Relaxed point defects in MgS (Fm-3m)

Each is one defect in a periodic cell, named by the atoms that it adds and removes. Nearby atoms may have rearranged, and its site needn't be the most stable one. Unless it was free, the lattice is the bulk crystal's, which may come from another functional.

Ge in place of one S atom (GeMg64S63, charge +1, atomic moments summing to 1.5 μB), relaxed in r2SCAN:
128
Lattice="-10.4061 0 10.4061 0 10.4061 10.4061 -10.4061 10.4061 0" pbc="T T T"
Mg -5.204 5.202 0.001
S -2.65 2.602 2.6
Mg -0.192 2.602 2.602
S -5.207 5.199 2.601
Mg -2.618 5.215 2.601
S -7.804 7.756 2.602
Mg -5.191 7.788 2.602
Mg -7.805 10.214 2.602
S -10.4 10.413 2.602
Mg -5.204 0.002 5.202
S -5.207 2.602 5.199
Mg -2.62 2.602 5.213
Mg -10.405 5.202 5.202
S -7.805 5.199 5.199
Mg -5.204 5.202 5.202
S -2.602 5.201 5.201
Mg -0.004 5.207 5.207
Mg -13.007 7.804 5.208
S -10.404 7.805 5.201
Mg -7.804 7.788 5.215
S -5.205 7.804 5.201
Mg -2.602 7.805 5.208
S -13.008 10.408 5.202
Mg -10.409 10.403 5.207
S -7.805 10.413 5.196
Mg -5.2 10.403 5.206
S -10.402 13.008 5.199
Mg -7.804 13.008 5.396
S -7.806 2.602 7.756
Mg -5.193 2.602 7.786
Mg -13.007 5.207 7.805
S -10.404 5.201 7.804
Mg -7.805 5.215 7.788
S -5.204 5.201 7.804
Mg -2.601 5.209 7.805
Mg -15.604 7.804 7.805
S -13.008 7.804 7.805
Mg -10.411 7.805 7.804
S -7.805 7.805 7.805
Mg -5.198 7.805 7.805
S -2.602 7.805 7.805
Mg -0.005 7.805 7.805
S -15.611 10.408 7.804
Mg -13.008 10.4 7.805
S -10.405 10.408 7.805
Mg -7.805 10.394 7.821
S -5.205 10.408 7.805
Mg -2.602 10.403 7.805
S -13.008 13.008 7.805
Mg -10.416 13.008 7.823
Mg -5.189 13.008 7.82
S -10.404 15.608 7.805
Mg -7.804 15.621 7.822
S -7.803 13.007 7.853
Mg -7.805 2.602 10.213
S -10.397 2.601 10.415
S -13.008 5.201 10.408
Mg -10.409 5.206 10.403
S -7.804 5.196 10.413
Mg -5.199 5.207 10.402
S -15.611 7.805 10.408
Mg -13.008 7.804 10.401
S -10.404 7.805 10.408
Mg -7.805 7.821 10.394
S -5.205 7.805 10.408
Mg -2.602 7.805 10.401
S -18.21 10.413 10.412
Mg -15.606 10.403 10.403
S -13.007 10.408 10.408
Mg -10.405 10.407 10.408
S -7.804 10.41 10.41
Mg -5.204 10.407 10.407
S -2.602 10.408 10.408
Mg -0.003 10.403 10.403
S -15.613 13.008 10.41
Mg -12.989 13.008 10.396
S -10.402 13.008 10.41
Mg -7.805 13.008 10.421
S -5.208 13.008 10.411
Mg -2.617 13.008 10.392
S -13.007 15.608 10.408
Mg -10.405 15.608 10.408
S -7.804 15.605 10.41
S -10.404 18.21 10.408
Mg -7.805 18.194 10.394
S -10.399 5.196 13.009
Mg -7.805 5.396 13.008
S -13.008 7.805 13.008
Mg -10.418 7.821 13.007
Mg -5.191 7.822 13.008
S -7.805 7.853 13.007
S -15.616 10.413 13.007
Mg -12.991 10.394 13.008
S -10.402 10.41 13.008
Mg -7.805 10.421 13.008
S -5.207 10.41 13.007
Mg -2.619 10.395 13.008
Ge -18.211 13.008 13.008
Mg -15.417 13.008 13.008
S -12.959 13.007 13.009
Mg -10.391 13.008 13.007
S -7.805 13.008 13.008
Mg -5.218 13.008 13.008
S -15.615 15.603 13.007
Mg -12.99 15.621 13.008
S -10.402 15.605 13.008
Mg -7.805 15.594 13.008
S -13.008 18.211 13.008
Mg -10.418 18.194 13.007
S -10.404 7.805 15.607
Mg -7.804 7.822 15.621
S -13.007 10.408 15.607
Mg -10.405 10.407 15.608
S -7.805 10.41 15.605
S -15.618 13.008 15.601
Mg -12.992 13.008 15.623
S -10.401 13.008 15.604
Mg -7.804 13.008 15.594
S -18.212 15.603 15.603
Mg -15.606 15.612 15.612
S -13.008 15.607 15.607
S -15.611 18.212 15.608
S -10.404 10.408 18.211
Mg -7.805 10.395 18.194
S -13.008 13.008 18.211
Mg -10.42 13.008 18.195
S -15.611 15.607 18.211
S -18.211 18.211 18.211
